Relaxed structures from a DFT study of the aqueous cleavage of the Ge-H bond of GeH(GeH3)2-H (a cluster model of germanium) by OH⁻; 4 further explicit waters

They can include metastable forms and fragments. Learned potentials proposed many of the starting structures.

The reactants' complex (3 Ge, 17 H and 5 O atoms, charge -1, singlet), relaxed in B3LYP-D4 in a continuum of water:
25
pbc="F F F"
Ge -1.259 2.411 1.796
Ge -1.229 2.246 -0.634
Ge 0.958 1.543 -1.442
H -1.561 3.634 -1.233
O 0.931 -2.341 0.795
O 1.502 -2.543 -1.725
O -1.506 -1.513 0.474
O -1.058 -1.538 -2.288
O 1.718 -0.378 2.346
H -1.122 1.01 2.433
H -2.572 3.038 2.31
H -0.082 3.275 2.296
H -2.331 1.273 -1.104
H 1.449 0.286 -0.707
H 0.935 1.251 -2.957
H 1.979 2.675 -1.19
H 0.974 -3.186 1.265
H 2.166 -1.859 -1.9
H 1.323 -2.484 -0.718
H -0.556 -1.852 0.645
H -1.541 -0.64 0.893
H -0.138 -1.881 -2.219
H -1.324 -1.451 -1.344
H 0.928 0.172 2.452
H 1.417 -1.147 1.756

The products' complex (3 Ge, 17 H and 5 O atoms, charge -1, singlet), relaxed in B3LYP-D4 in a continuum of water:
25
pbc="F F F"
Ge 2.381 -0.273 -1.519
Ge 0.953 -1.269 0.202
Ge 1.202 -0.094 2.335
H 0.886 3.785 -0.093
O -0.749 -1.168 -0.329
O -2.438 1.907 0.97
O -1.278 -2.566 -2.475
O -1.16 1.173 -1.416
O -2.4 -0.815 1.648
H 3.882 -0.378 -1.161
H 2.05 1.225 -1.704
H 2.179 -0.962 -2.889
H 1.344 -2.765 0.388
H 0.816 1.394 2.188
H 0.293 -0.702 3.43
H 2.658 -0.15 2.854
H -0.982 0.255 -1.014
H -2.478 0.99 1.324
H -1.981 1.783 0.107
H -0.949 -2.029 -3.21
H -1.06 -2.024 -1.646
H -0.281 1.568 -1.517
H 0.747 3.091 0.189
H -1.89 -0.982 2.455
H -1.745 -0.993 0.887

An intermediate (3 Ge, 17 H and 5 O atoms, charge -1, singlet), relaxed in B3LYP-D4 in a continuum of water:
25
pbc="F F F"
Ge 1.974 -2.223 -0.239
Ge 1.278 -0.736 1.571
Ge 2.492 1.383 1.61
H -0.82 1.819 0.41
O -0.517 -0.402 1.411
O -1.804 -2.053 -0.397
O 0.18 1.128 -1.781
O -3.209 1.611 -0.285
O -2.295 -0.047 -2.346
H 1.24 -3.578 -0.18
H 1.693 -1.578 -1.613
H 3.492 -2.487 -0.136
H 1.395 -1.463 2.933
H 2.571 2.01 0.206
H 3.934 1.123 2.102
H 1.825 2.388 2.57
H -0.661 0.515 0.999
H -1.338 -1.49 0.268
H -1.999 -1.429 -1.13
H 0.814 0.427 -1.566
H -0.179 1.422 -0.886
H -3.654 1.123 0.425
H -2.255 1.709 0.037
H -2.776 0.508 -1.689
H -1.381 0.317 -2.293
